Relaxed structures: CdZr on amorphous SiO2

The learned potential PET-MAD made the oxide and the electrode by melting and quenching. DFT then relaxed the atoms toward forces of 0.1 eV/Å.

A periodic stack of oxide and electrode (Cd27O68Si34Zr27), relaxed in r2SCAN:
156
Lattice="10.5 0 0 0 10.5 0 0 0 26.221" pbc="T T T"
O 3.968 7.554 0.011
Si 5.536 1.153 0.124
O 4.176 1.997 0.241
Si 2.379 7.233 0.238
O 5.111 10.085 0.213
O 1.934 5.671 0.307
O 6.561 7.909 0.295
O 8.467 3.241 0.542
O 8.984 9.063 0.606
Si 5.093 8.526 0.655
Si 2.881 2.545 1.014
O 8.713 6.555 1.245
Si 7.922 7.991 1.169
O 6.656 1.439 1.253
O 1.923 8.167 1.475
Si 8.044 2.147 1.714
O 2.165 1.354 1.834
O 9.192 1.015 2.018
O 3.367 3.681 2.058
O 4.871 8.468 2.261
Si 8.998 5.983 2.713
O 7.456 8.33 2.68
O 0.189 9.335 2.941
O 10.045 4.712 2.953
Si 1.721 8.712 3.007
O 7.721 2.812 3.171
Si 9.87 0.205 3.279
Si 2.067 1.086 3.428
Si 6.004 8.657 3.389
O 7.583 5.69 3.486
Si 3.738 3.542 3.631
O 2.56 10.029 3.56
O 5.202 2.89 3.785
O 9.86 6.89 3.812
O 6.186 10.198 3.845
O 0.515 1.188 3.929
O 2.207 7.448 3.9
O 2.797 2.311 4.214
O 3.633 5.036 4.237
Si 6.667 2.792 4.418
Si 10.409 5.446 4.424
O 8.788 10.439 4.436
O 5.643 7.795 4.689
Si 2.702 6.233 4.896
Si 7.278 10.495 5.018
O 1.31 5.368 5.126
Si 7.685 5.39 5.082
O 6.946 1.533 5.408
O 6.808 4.084 5.393
O 9.233 4.97 5.454
O 7.264 6.55 6.121
O 3.281 6.801 6.24
O 7.13 9.35 6.161
Si 6.19 7.927 6.283
Cd 0.343 1.905 6.53
Cd 3.082 2.368 7.669
Cd 9.109 4.074 7.824
Zr 4.083 7.178 8.111
Zr 6.553 5.687 8.168
Cd 10.149 8.288 8.348
Cd 1.07 5.652 8.487
Cd 8.392 1.081 8.584
Cd 1.536 10.361 8.635
Cd 5.673 2.505 8.966
Cd 4.382 10.05 9.015
Zr 0.575 2.604 9.293
Zr 6.989 8.692 9.262
Zr 3.606 4.576 9.617
Zr 8.952 6.297 10.094
Zr 2.063 7.893 10.32
Zr 8.087 3.353 10.571
Zr 3.07 1.723 10.673
Zr 9.822 10.091 10.825
Zr 5.903 6.314 10.897
Zr 6.79 0.586 11.142
Zr 0.906 4.748 11.501
Zr 4.705 8.844 11.856
Zr 5.312 3.6 11.979
Zr 7.739 8.257 12.224
Zr 10.351 2.148 12.32
Zr 0.293 7.521 12.515
Cd 1.813 10.178 12.532
Zr 3.245 6.095 12.642
Zr 8.538 5.043 12.865
Cd 4.477 0.964 13.294
Cd 2.555 3.076 13.446
Zr 7.444 2.156 13.577
Zr 9.413 10.246 13.991
Zr 5.718 6.685 14.123
Zr 0.762 5.409 14.491
Zr 3.354 8.608 14.661
Zr 6.394 9.673 14.709
Cd 8.668 7.203 14.893
Cd 4.951 3.581 15.017
Cd 9.966 2.705 15.3
Cd 1.401 0.531 15.469
Cd 7.602 4.432 15.813
Cd 0.657 8.172 15.89
Cd 3.315 5.88 16.03
Cd 4.204 0.807 16.27
Cd 7.132 1.473 16.484
Cd 2.107 3.145 16.661
Zr 10.318 5.276 16.902
Cd 5.335 8.143 16.98
Cd 8.372 9.261 17.009
Cd 7.607 6.537 17.823
Cd 10.29 7.513 18.727
Cd 1.992 5.348 18.765
O 3.423 9.523 20.149
O 4.747 4.385 20.247
O 3.478 1.868 20.267
O 8.001 0.226 20.392
O 5.073 7.142 20.418
O 10.086 8.951 20.654
O 5.96 2.099 20.772
Si 3.082 0.443 20.934
Si 4.551 2.906 20.941
Si 4.634 8.664 20.862
O 5.741 9.869 20.89
O 1.473 0.418 21.108
Si 6.639 0.701 21.166
Si 5.02 5.695 21.216
Si 8.721 9.626 21.339
Si 0.522 9.806 21.748
O 7.674 8.599 22.032
O 6.331 5.275 22.146
O 3.734 5.729 22.229
O 3.847 0.432 22.4
O 4.137 8.393 22.39
O 9.676 10.425 22.437
O 4.046 3.194 22.476
O 7.179 0.927 22.689
O 1.3 8.863 22.781
Si 3.713 4.544 23.352
Si 4.248 9.672 23.375
Si 7.057 8.47 23.557
Si 6.396 5.471 23.802
O 6.374 7.072 23.874
O 5.817 9.536 23.87
O 8.523 2.755 24.115
O 2.298 4.543 24.13
Si 7.563 1.454 24.166
O 4.995 4.819 24.345
O 8.437 8.559 24.4
Si 1.57 9.06 24.369
O 3.066 9.715 24.502
O 7.645 4.988 24.736
O 6.15 1.663 24.93
O 0.31 9.847 25.03
O 8.409 0.48 25.134
O 1.617 7.637 25.086
O 10.284 4.496 25.24
Si 8.756 3.888 25.263
Si 9.227 9.624 25.328
Si 1.407 4.499 25.508
O 1.778 3.098 26.21

A periodic stack of oxide and electrode (Cd27O68Si34Zr27), relaxed in r2SCAN:
156
Lattice="10.5 0 0 0 10.5 0 0 0 27.3991" pbc="T T T"
O 3.533 1.145 0.216
O 1.275 7.032 0.242
O 2.65 4.753 0.626
O 5.208 9.67 0.979
Si 6.634 8.934 1.139
O 10.025 8.806 1.31
Si 4.205 0.35 1.43
O 7.764 10.019 1.506
Si 0.446 7.5 1.568
O 1.552 2.581 1.923
Si 2.426 3.969 2.045
O 10.054 6.202 1.988
O 9.893 0.903 2.074
O 2.954 10.084 2.117
Si 9.226 9.929 2.189
O 5.026 1.435 2.291
O 6.5 7.794 2.321
Si 0.198 2.146 2.747
O 3.826 3.674 2.755
O 1.433 7.986 2.774
O 9.864 3.565 2.868
O 1.586 4.95 3.013
Si 10.473 5.073 3.092
O 3.973 7.794 3.087
Si 2.733 8.854 3.141
Si 4.694 2.502 3.461
Si 5.474 8.168 3.516
O 9.046 9.403 3.719
O 5.664 9.794 3.806
O 6.018 3.221 4.032
O 0.593 1.56 4.205
O 10.135 5.708 4.51
O 3.812 1.666 4.559
O 2.7 9.574 4.59
O 7.528 5.449 4.842
O 5.716 7.864 5.139
Si 6.718 4.048 5.267
Si 8.903 9.262 5.336
Si 3.289 0.373 5.394
Si 5.894 9.534 5.422
Si 8.913 6.018 5.511
O 8.94 7.662 5.743
Si 0.447 1.146 5.772
O 7.892 3.051 5.815
O 7.423 9.813 5.859
O 10.039 10.27 5.946
O 4.658 10.294 6.176
O 1.996 0.847 6.276
O 5.61 4.433 6.345
O 10.322 2.422 6.544
O 9.246 5.059 6.813
Si 9.004 3.351 7
Cd 4.965 6.459 7.2
Cd 2.386 7.194 8.422
Cd 5.658 3.838 8.499
Cd 6.604 8.143 8.906
Cd 4.214 1.291 9.029
Cd 10.24 5.556 9.238
Cd 8.401 2.909 9.419
Cd 1.282 9.662 9.669
Zr 2.587 4.008 9.764
Zr 4.519 6.211 10.229
Cd 9.317 8.329 10.192
Cd 7.05 0.34 10.506
Zr 4.038 9.284 10.526
Cd 7.509 5.371 10.576
Cd 10.073 1.13 10.92
Zr 1.572 6.795 11.219
Zr 5.281 2.965 11.282
Zr 2.56 1.621 11.582
Zr 0.147 4.082 11.911
Zr 6.648 8.139 11.874
Zr 7.935 2.802 12.409
Zr 3.065 4.497 12.791
Zr 9.114 6.57 12.802
Zr 4.064 7.577 12.932
Zr 1.552 9.547 12.857
Zr 8.915 9.591 12.938
Zr 5.367 0.166 13.064
Zr 6.42 5.437 13.399
Zr 0.22 1.675 13.798
Zr 1.151 6.523 14.287
Zr 5.508 2.998 14.478
Zr 2.977 1.367 14.714
Cd 7.867 0.99 14.863
Zr 9.105 4.191 14.92
Zr 6.455 8.337 14.994
Cd 4.098 5.864 15.383
Cd 3.155 8.79 15.534
Zr 0.111 9.606 15.574
Cd 8.974 7.167 15.682
Zr 1.757 4.017 15.824
Zr 5.207 0.381 16.524
Cd 6.65 5.304 16.55
Cd 10.166 1.85 16.818
Zr 4.087 2.971 17.218
Cd 1.018 6.908 17.244
Cd 7.255 2.584 17.273
Zr 7.879 9.894 17.317
Cd 2.293 0.496 17.581
Cd 9.72 4.534 17.899
Cd 5.413 8.017 17.876
Cd 3.452 5.798 18.205
Cd 8.37 7.122 18.504
Cd 0.026 9.369 18.567
Cd 5.653 0.835 19.24
O 0.058 4.116 20.253
O 2.404 3.02 21.007
O 4.897 1.876 21.298
Si 0.81 3.038 21.29
O 6.012 6.578 21.258
O 0.239 1.522 21.364
O 10.471 9.248 21.463
O 8.501 5.145 21.58
Si 10.115 5.082 21.554
Si 3.812 3.078 21.771
O 4.481 4.519 21.784
O 0.177 6.587 21.851
Si 7.447 6.3 22.036
O 8.314 7.661 22.135
Si 0.109 0.184 22.276
Si 9.912 7.95 22.307
Si 5.188 5.797 22.475
O 0.393 4.02 22.554
Si 4.792 1.208 22.82
O 4.066 10.267 22.862
O 1.441 0.07 23.193
O 9.236 0.207 23.168
O 3.716 2.399 23.263
O 6.611 5.629 23.314
O 4.068 6.473 23.397
O 6.159 1.276 23.658
O 10.063 8.387 23.894
Si 2.794 10.027 23.88
O 2.7 8.471 24.283
Si 9.094 9.619 24.401
O 7.646 8.928 24.624
O 10.311 2.54 24.719
Si 3.747 7.318 24.748
O 3.138 0.368 25.198
O 5.139 8.02 25.215
Si 6.268 1.413 25.292
O 9.5 0.056 25.681
O 7.735 2.004 25.67
Si 6.425 8.875 25.696
Si 9.338 1.695 25.775
O 4.968 2.264 25.772
O 3.061 6.355 25.865
O 6.055 10.438 25.913
O 2.255 2.692 25.954
Si 0.716 3.182 25.968
Si 3.475 1.654 26.112
O 0.841 4.799 26.156
Si 1.963 5.742 26.919
O 10.166 2.405 27.029
O 6.943 8.254 27.1

A periodic stack of oxide and electrode (Cd27O68Si34Zr27), relaxed in r2SCAN:
156
Lattice="10.5 0 0 0 10.5 0 0 0 27.5278" pbc="T T T"
Si 2.145 5.514 0.056
Si 0.671 9.749 0.064
O 0.057 8.283 0.222
O 10.346 2.331 0.28
Si 9.962 6.826 0.52
O 0.638 5.717 0.631
O 2.967 4.599 1.134
Si 3.041 2.965 1.208
O 5.476 8.469 1.18
O 0.615 0.098 1.443
Si 0.35 1.687 1.697
O 4.39 2.358 1.839
O 9.048 6.979 1.82
O 1.759 2.414 2.054
O 6.157 0.332 2.287
Si 5.921 9.221 2.542
O 9.713 1.827 2.84
Si 5.375 1.635 2.887
O 7.309 8.542 3.115
Si 8.493 7.417 3.259
O 6.301 2.822 3.501
O 4.61 9.086 3.513
O 7.897 6.059 3.903
O 4.57 1.056 4.167
O 9.797 7.801 4.188
Si 9.472 2.271 4.389
O 9.524 3.899 4.374
O 3.583 4.575 4.411
Si 3.936 10.12 4.587
O 2.323 10.434 4.62
O 1.397 6.133 4.938
Si 8.569 5.066 4.988
O 8.012 1.91 5.105
Si 6.691 2.944 5.083
O 0.185 1.572 5.194
Si 2.914 5.761 5.376
Si 0.085 7.013 5.403
Si 1.652 1.042 5.646
O 2.664 2.309 5.716
Si 3.743 3.483 5.665
O 7.3 4.333 5.656
O 3.703 7.12 5.679
O 5.258 2.927 5.909
O 9.488 5.946 5.989
O 4.366 9.616 6.056
O 0.57 8.034 6.527
O 3.142 4.695 6.679
Si 4.341 8.155 6.855
O 1.496 0.386 7.105
Zr 0.975 9.227 8.006
Cd 6.414 7.232 8.087
Cd 8.841 0.771 8.311
Cd 3.167 5.207 8.877
Cd 8.797 8.596 9.146
Cd 7.326 3.043 9.207
Cd 3.378 8.07 9.413
Zr 8.495 5.804 9.922
Cd 0.616 4.317 9.985
Cd 4.699 2.948 10.383
Zr 5.68 5.77 10.695
Cd 9.804 1.971 10.777
Cd 6.381 8.619 10.983
Cd 4.4 0.226 11.123
Zr 0.48 7.032 11.105
Cd 1.395 9.951 11.084
Zr 2.946 5.146 11.71
Cd 2.086 2.302 11.768
Cd 7.211 0.978 11.903
Cd 9.109 9.394 11.923
Zr 7.581 3.855 12.143
Zr 3.671 8.029 12.411
Zr 8.143 6.795 12.927
Zr 10.391 4.474 13.065
Zr 4.982 2.776 13.438
Zr 10.232 1.156 13.617
Zr 5.194 5.831 13.693
Zr 2.817 0.24 13.772
Zr 0.855 8.462 13.844
Zr 5.926 9.772 13.968
Zr 2.292 5.96 14.51
Zr 2.233 3.019 14.865
Zr 7.465 1.669 15.032
Cd 8.728 9.273 14.978
Zr 7.536 4.588 15.088
Zr 3.748 8.536 15.547
Zr 9.946 6.315 15.578
Zr 6.591 7.216 15.874
Zr 10.046 3.137 15.991
Zr 4.576 1.284 16.059
Zr 0.997 0.052 16.223
Zr 4.664 4.43 16.364
Zr 6.407 9.703 17.096
Cd 1.438 7.769 17.249
Cd 1.678 4.969 17.337
Cd 9.022 0.754 17.608
Cd 6.843 2.69 17.736
Cd 2.276 2.233 17.827
Cd 9.181 8.372 17.768
Cd 8.42 5.348 18.002
Cd 4.198 6.996 18.082
Cd 3.36 9.964 18.154
Cd 5.787 4.88 19.25
Cd 6.823 7.613 19.372
O 7.198 1.521 20.375
O 9.534 2.812 20.568
O 9.777 0.149 20.899
Si 8.772 1.432 20.986
O 10.246 7.961 21.05
O 0.241 5.204 21.217
Si 9.934 3.869 21.725
O 5.669 0.045 21.897
Si 6.577 1.396 21.937
Si 0.279 6.68 21.926
Si 10.03 9.362 21.885
O 8.133 1.439 22.502
O 1.772 7.061 22.453
O 8.631 4.413 22.557
O 8.668 9.23 22.748
O 0.273 2.963 22.796
O 3.593 8.975 22.788
O 0.895 9.488 22.807
O 5.747 2.418 22.907
O 9.775 6.642 23.209
Si 2.112 8.455 23.239
Si 4.941 9.789 23.155
O 6.151 8.834 23.715
Si 9.012 5.356 23.833
Si 7.717 9.23 24.04
O 4.488 0.492 24.165
Si 5.053 2.019 24.342
Si 0.118 3.068 24.41
O 7.654 0.185 24.722
O 3.958 3.125 24.747
O 10.148 4.592 24.712
O 7.719 5.761 24.705
O 2.135 8.176 24.842
O 1.496 2.559 25.039
O 8.343 8.244 25.144
O 9.52 2.169 25.166
O 6.027 1.947 25.636
Si 2.735 3.222 25.8
Si 7.863 6.891 25.87
Si 6.986 0.732 26.088
O 2.303 4.737 26.163
O 4.383 8.53 26.165
Si 2.813 8.288 26.314
O 10.332 0.062 26.477
Si 9.6 1.498 26.626
O 6.526 7.225 26.688
O 9.017 6.358 26.841
O 6.336 9.977 26.834
O 8.076 1.318 27.112
Si 5.681 8.543 27.11
O 2.192 9.56 27.094
O 3.016 2.437 27.19
O 2.694 6.991 27.273

A periodic stack of oxide and electrode (Cd27O68Si34Zr27), relaxed in r2SCAN:
156
Lattice="10.5 0 0 0 10.5 0 0 0 26.6006" pbc="T T T"
O 2.893 9.147 0.014
Si 6.907 4.495 0.179
O 5.628 5.475 0.155
Si 4.125 5.839 0.627
O 10.031 3.214 0.677
O 8.252 5.212 0.72
O 7.606 9.262 0.862
O 2.125 2.631 0.989
O 6.67 3.229 1.151
O 0.277 5.657 1.328
Si 9.567 4.58 1.415
O 4.072 7.25 1.424
Si 2.998 8.463 1.501
O 3.632 4.687 1.628
O 1.562 7.88 1.948
O 4.472 2.202 2.005
Si 3.194 3.198 2.044
O 9.431 7.753 2.139
Si 8.546 9.098 2.162
Si 0.322 6.945 2.322
O 9.55 10.356 2.262
Si 5.944 2.669 2.482
O 3.45 9.57 2.571
O 9.284 4.343 3.003
O 6.876 1.513 3.145
O 0.462 1.829 3.232
O 7.559 9.131 3.446
O 2.577 3.297 3.53
Si 10.162 0.482 3.614
O 5.701 3.795 3.648
O 6.904 6.561 3.727
O 0.381 6.291 3.819
Si 3.915 9.652 4.121
Si 6.627 8.105 4.242
Si 1.362 2.616 4.343
Si 10.032 4.982 4.308
O 5.115 8.572 4.31
O 4.421 0.655 4.445
O 0.538 9.935 4.439
Si 7.529 1.434 4.647
O 9 0.881 4.656
O 0.473 3.846 4.985
Si 6.072 3.66 5.23
Si 7.391 6.118 5.247
O 2.782 9.352 5.207
O 7.531 2.942 5.254
O 8.888 5.52 5.347
O 1.842 1.508 5.41
O 6.627 0.576 5.695
Si 1.544 10.344 5.722
O 7.214 7.692 5.764
Si 5.053 1.035 5.902
O 6.286 5.12 5.887
O 5.027 2.687 6.012
O 4.413 0.236 7.106
Cd 6.88 8.352 8.079
Cd 1.086 10.4 8.225
Cd 9.085 5.642 8.424
Cd 8.184 0.66 8.474
Cd 3.627 3.606 8.667
Cd 1.633 6.557 8.805
Cd 4.459 6.767 8.926
Zr 4.282 9.808 8.903
Cd 9.561 8.529 9.323
Zr 0.66 3.432 9.371
Cd 5.631 1.78 9.662
Zr 8.418 3.264 10.399
Zr 7.276 6.825 10.479
Cd 5.581 4.482 10.6
Zr 10.104 0.743 10.731
Zr 2.607 1.524 10.687
Zr 1.952 8.912 10.749
Zr 10.292 5.991 11.17
Zr 6.914 9.95 11.164
Zr 2.704 4.943 11.319
Cd 4.603 7.561 11.646
Zr 9.495 8.697 12.387
Zr 6.172 2.227 12.499
Zr 0.301 3.302 12.465
Zr 4.083 10.227 12.65
Zr 7.925 4.779 12.766
Zr 1.169 0 13.238
Zr 1.819 7.502 13.248
Zr 8.738 0.957 13.477
Cd 5.032 5.117 13.453
Zr 7.172 7.623 13.488
Cd 3.216 2.417 13.579
Zr 9.979 6.12 14.385
Zr 6.254 10.351 14.516
Cd 2.449 4.967 14.551
Zr 4.435 7.816 14.928
Cd 8.893 3.413 15.24
Zr 9.657 9.063 15.425
Zr 5.776 2.806 15.563
Zr 6.959 5.724 15.709
Zr 3.059 10.372 15.736
Cd 0.428 1.537 15.8
Zr 1.66 7.425 16.355
Cd 2.942 2.725 16.643
Cd 8.149 0.913 16.724
Cd 6.915 8.448 16.82
Cd 0.681 4.474 16.869
Cd 4.259 5.428 16.943
Cd 9.3 6.782 17.46
Cd 5.266 0.732 17.564
Cd 7.236 3.666 17.856
Cd 4.009 8.486 17.896
Cd 0.675 9.787 17.891
Cd 1.635 6.814 19.117
O 4.343 4.403 19.596
O 2.029 2.671 20.534
O 6.922 3.545 20.535
O 9.741 3.689 20.621
Si 3.156 3.894 20.659
Si 5.517 4.384 20.812
O 1.862 4.961 20.889
Si 0.81 3.66 21.128
O 8.551 1.471 21.267
Si 8.333 3.079 21.28
O 5.93 5.878 21.277
O 9.983 9.639 21.293
O 8.054 7.471 21.394
O 4.351 3.727 21.815
Si 9.091 8.493 22.101
Si 9.233 0.342 22.192
Si 6.808 6.831 22.249
O 0.66 3.37 22.705
O 8.058 3.496 22.804
O 8.23 9.711 22.842
O 5.966 8.062 22.883
O 9.973 7.631 23.151
O 10.066 0.998 23.423
O 7.392 5.949 23.469
O 1.694 5.487 23.701
Si 0.642 4.304 24.015
Si 8.076 4.583 23.998
Si 5.592 8.879 24.228
O 4.234 9.834 24.153
O 9.637 4.818 24.328
O 2.57 7.847 24.26
Si 10.189 7.995 24.731
O 0.424 9.438 24.79
Si 10.284 0.406 24.94
Si 2.028 6.484 24.916
O 6.695 9.735 24.985
Si 3.518 8.767 25.179
O 1.243 3.642 25.334
O 7.241 4.026 25.254
O 4.915 7.886 25.349
O 8.746 8.134 25.435
O 0.579 6.918 25.527
O 8.875 0.293 25.711
O 0.744 1.247 25.887
Si 7.964 9.479 25.911
O 3.047 5.898 26.006
Si 0.897 2.686 26.582

A periodic stack of oxide and electrode (Cd27O68Si34Zr27), relaxed in r2SCAN:
156
Lattice="10.5 0 0 0 10.5 0 0 0 27.2247" pbc="T T T"
O 5.712 4.79 0.06
Si 0.76 6.446 0.308
O 1.411 2.181 0.481
Si 0.451 3.502 0.691
O 4.682 8.468 0.795
O 7.526 10.062 0.771
O 0.939 4.998 1.036
O 0.958 10.116 0.983
O 0.352 7.57 1.411
Si 5.619 5.489 1.504
O 4.146 6.128 1.726
O 6.883 6.58 1.655
O 9.9 3.177 1.901
Si 1.073 8.886 2.043
Si 4.038 7.731 2.078
O 2.582 8.382 2.344
Si 7.517 10.462 2.311
O 6.237 0.988 2.399
O 8.984 0.576 2.691
O 6.179 4.666 2.836
O 8.842 5.275 3.107
Si 7.338 5.844 3.067
Si 9.632 3.897 3.33
O 7.258 9.23 3.328
O 4.922 7.882 3.398
O 0.383 9.445 3.423
Si 10.14 0.34 3.819
Si 5.468 1.149 3.8
O 0.808 1.511 4.01
O 4.276 2.237 4.014
O 0.558 4.114 4.106
Si 6.278 8.259 4.202
O 7.122 6.833 4.312
O 8.791 2.971 4.375
O 4.89 10.257 4.383
O 6.66 1.568 4.825
Si 1.022 2.827 4.979
O 9.341 0.491 5.256
Si 3.81 2.258 5.6
Si 9.018 2.038 5.695
O 2.449 3.146 5.654
O 5.976 8.615 5.749
Si 4.68 9.922 6.066
O 3.487 0.79 6.161
O 10.485 2.612 6.288
Si 6.344 1.753 6.408
O 5.106 2.844 6.463
O 7.868 2.223 6.841
O 5.858 0.332 6.984
Cd 5.708 6.833 7.258
Cd 3.182 8.343 7.456
Cd 8.182 7.763 8.401
Cd 0.356 9.012 8.461
Zr 0.984 3.03 8.617
Zr 3.478 5.454 8.791
Zr 0.217 5.751 8.762
Cd 2.685 0.381 8.971
Cd 8.332 2.2 9.439
Zr 7.047 5.138 9.607
Cd 5.753 0.735 9.915
Cd 3.875 2.877 10.199
Zr 2.507 7.766 10.275
Zr 5.633 8.036 10.313
Cd 8.138 9.829 10.529
Zr 9.755 7.22 10.793
Zr 1.699 4.975 11.161
Cd 0.558 9.966 11.23
Zr 9.486 4.124 11.251
Cd 1.3 2.064 11.47
Zr 4.579 5.535 11.599
Zr 6.428 3.127 11.921
Zr 3.609 10.45 11.951
Zr 7.345 6.289 12.406
Cd 9.004 1.369 12.611
Zr 1.85 8.127 13.248
Zr 6.405 10.391 13.249
Zr 9.272 8.911 13.336
Zr 3.673 2.678 13.395
Zr 4.897 7.893 13.399
Cd 10.135 6.109 13.702
Cd 0.47 3.364 13.922
Zr 0.983 0.399 14.185
Zr 2.674 5.364 14.168
Cd 8.217 3.688 14.351
Zr 5.603 5.094 14.636
Zr 3.631 10.238 15
Zr 7.389 7.984 15.197
Cd 5.936 2.045 15.252
Zr 8.598 0.296 15.71
Zr 3.476 7.277 15.984
Zr 0.375 8.214 15.975
Cd 2.227 2.516 16.073
Cd 8.78 5.686 16.463
Cd 9.774 2.962 16.815
Cd 1.128 5.337 16.835
Zr 5.735 9.74 16.785
Cd 4.027 4.416 17.102
Cd 0.59 0.378 17.313
Cd 5.988 6.644 17.494
Cd 4.332 1.656 17.907
Cd 8.5 8.685 17.888
Cd 2.886 9.363 18
Cd 7.323 1.618 18.051
O 8.861 4.649 20.043
O 0.813 3.243 20.444
O 0.764 5.978 20.383
Si 10.417 4.589 20.659
O 2.005 0.821 21.413
O 2.029 8.456 21.434
Si 8.285 4.985 21.585
Si 1.455 6.885 21.601
Si 1.102 2.192 21.679
O 8.176 6.599 21.73
O 9.125 9.031 21.757
O 10.111 1.453 21.869
O 6.951 4.267 22.143
O 2.597 5.837 22.121
O 9.759 4.536 22.206
Si 1.906 9.9 22.269
Si 9.597 10.477 22.424
Si 9.185 7.582 22.548
O 0.225 7.09 22.613
O 1.882 3.226 22.767
O 4.397 4.011 22.984
Si 2.852 4.551 23.112
O 0.486 9.955 23.098
O 8.21 0.302 23.161
Si 5.962 3.736 23.348
O 2.957 10.067 23.489
O 6.316 2.152 23.592
O 8.742 7.444 24.095
Si 7.596 1.356 24.198
O 8.802 2.402 24.546
O 2.631 5.305 24.574
O 6.296 4.494 24.724
O 2.06 8.062 24.797
Si 2.513 9.639 25
Si 2.792 6.714 25.397
O 7.317 0.526 25.56
O 4.356 7.105 25.633
O 1.467 0.172 25.727
Si 8.869 7.174 25.687
O 3.833 9.681 25.919
O 6.296 8.738 26.002
Si 9.103 2.618 26.119
O 7.764 6.066 26.13
Si 6.918 4.688 26.2
O 10.246 6.553 26.276
O 8.794 8.697 26.263
O 10.266 3.681 26.446
Si 4.786 8.473 26.414
Si 7.52 9.677 26.455
O 9.721 1.209 26.748
O 7.751 3.354 26.672
O 2.228 6.649 26.906
Si 0.786 0.773 27.091

A periodic stack of oxide and electrode (Cd27O68Si34Zr27), relaxed in r2SCAN:
156
Lattice="10.5 0 0 0 10.5 0 0 0 25.0892" pbc="T T T"
Si 6.557 5.38 0.323
O 8.971 3.214 0.397
Si 3.802 6.476 0.505
O 5.417 10.187 0.634
O 2.981 5.078 0.73
Si 4.086 0.629 0.833
O 7.981 10.368 0.752
O 5.324 6.204 0.898
Si 0.285 7.633 0.889
O 9.164 7.693 0.928
O 0.656 6.063 1.038
O 2.84 10.144 1.105
O 0.922 3.381 1.283
Si 1.595 4.856 1.543
O 7.717 5.435 1.453
O 3.287 7.549 1.58
Si 9.909 2.878 1.663
Si 8.358 6.801 2.011
O 0.99 8.549 2.047
O 9.749 1.295 2.099
O 4.153 1.692 2.075
Si 2.584 8.899 2.092
Si 8.288 0.523 2.205
O 7.28 1.76 2.503
O 7.153 7.652 2.648
O 9.396 3.829 2.865
O 9.495 6.557 3.129
O 1.804 4.927 3.16
O 5.606 3.599 3.309
O 8.021 9.969 3.434
Si 4.417 2.442 3.491
O 3.267 9.338 3.495
Si 6.753 2.517 3.824
Si 7.263 8.591 3.954
O 3.054 2.898 4.237
O 5.507 1.561 4.459
Si 9.376 3.809 4.473
Si 1.881 4.019 4.501
O 5.725 8.695 4.483
Si 9.521 6.755 4.725
O 8.01 2.916 4.788
O 0.413 3.324 4.838
Si 4.08 8.714 4.762
O 3.304 7.289 5.042
O 8.323 7.86 5.02
O 9.113 5.233 5.235
O 0.535 7.077 5.184
O 2.232 5.029 5.747
Si 2.004 6.734 5.941
O 3.9 9.608 6.089
Cd 5.684 0.867 6.863
Cd 8.131 4.585 7.82
Cd 5.569 5.973 7.941
Zr 4.141 8.736 7.945
Cd 0.144 2.918 7.973
Cd 7.721 9.348 7.988
Zr 2.895 4.476 8.149
Zr 2.897 1.385 8.384
Cd 1.601 7.279 8.458
Cd 0.212 9.819 8.642
Zr 5.615 3.145 8.89
Cd 8.298 1.48 9.058
Cd 9.303 6.919 9.418
Zr 5.47 0.158 9.7
Cd 6.611 7.659 9.971
Zr 1.006 4.681 10.22
Zr 3.838 6.593 10.432
Zr 2.584 9.776 10.515
Zr 0.592 1.688 10.713
Zr 8.705 4.061 10.688
Zr 3.526 2.746 11.007
Zr 8.88 9.688 11.102
Zr 5.929 4.992 11.381
Zr 0.872 7.389 11.493
Zr 6.655 1.754 11.698
Cd 5.995 8.964 12.329
Zr 8.44 6.829 12.495
Cd 2.87 5.367 13.026
Zr 0.982 10.103 12.954
Cd 9.326 1.699 13.1
Zr 4.062 0.557 13.168
Zr 10.479 4.789 13.206
Cd 3.352 8.142 13.216
Zr 7.543 4.086 13.575
Cd 1.748 2.457 13.654
Cd 4.704 3.402 13.846
Zr 5.708 6.469 14.349
Zr 8.258 9.252 14.262
Zr 0.564 7.646 14.608
Cd 6.909 1.36 14.843
Zr 8.571 6.317 15.544
Zr 5.315 9.269 15.494
Cd 2.46 10.133 15.647
Cd 9.457 3.151 15.701
Cd 10.249 0.227 15.96
Cd 4.524 1.631 16.45
Cd 6.451 4.17 16.387
Cd 3.291 7.278 16.372
Cd 3.619 4.446 16.587
Cd 0.923 5.448 16.686
Cd 1.595 2.389 16.9
Zr 7.574 10.204 17.315
Zr 6.325 7.301 17.392
Cd 9.728 8.099 17.498
O 7.297 0.994 18.799
O 9.42 2.218 19.573
O 1.77 2.248 19.749
Si 6.859 8.896 19.691
O 6.325 7.271 19.759
Si 7.884 1.845 20.006
O 4.447 2.787 20.012
O 7.045 3.22 20.208
O 1.445 6.037 20.332
Si 0.265 2.332 20.425
Si 3.059 2.459 20.762
O 5.362 5.14 20.849
O 5.891 9.806 20.764
Si 5.614 3.545 20.861
O 8.08 8.963 20.897
O 0.164 3.79 21.167
Si 6.255 6.441 21.173
O 7.792 1.042 21.444
O 0.288 1.065 21.409
Si 1.409 4.784 21.439
O 2.69 3.814 21.591
Si 1.661 7.093 21.587
O 3.156 7.656 21.573
O 7.728 5.952 21.655
O 3.307 1.232 21.778
Si 7.191 10.053 21.763
O 0.673 8.329 21.875
O 5.59 7.418 22.287
O 5.468 3.034 22.408
O 1.433 5.857 22.679
Si 4.154 7.965 22.803
Si 0.24 0.849 22.991
O 7.894 3.242 23.101
Si 8.418 6.123 23.118
O 4.006 9.55 23.139
Si 3.223 0.473 23.199
O 9.061 7.574 23.189
Si 10.3 8.562 23.23
O 9.757 10.097 23.3
O 6.944 9.792 23.365
O 1.655 0.319 23.532
O 10.363 2.3 23.602
O 9.54 5.009 23.561
Si 6.426 2.948 23.698
Si 9.262 3.444 23.913
O 7.181 6.126 24.142
O 3.726 7.101 24.108
O 6.522 1.552 24.425
O 3.809 1.322 24.469
O 0.717 8.216 24.53
Si 6.735 0.026 24.808
O 6.026 3.954 24.899
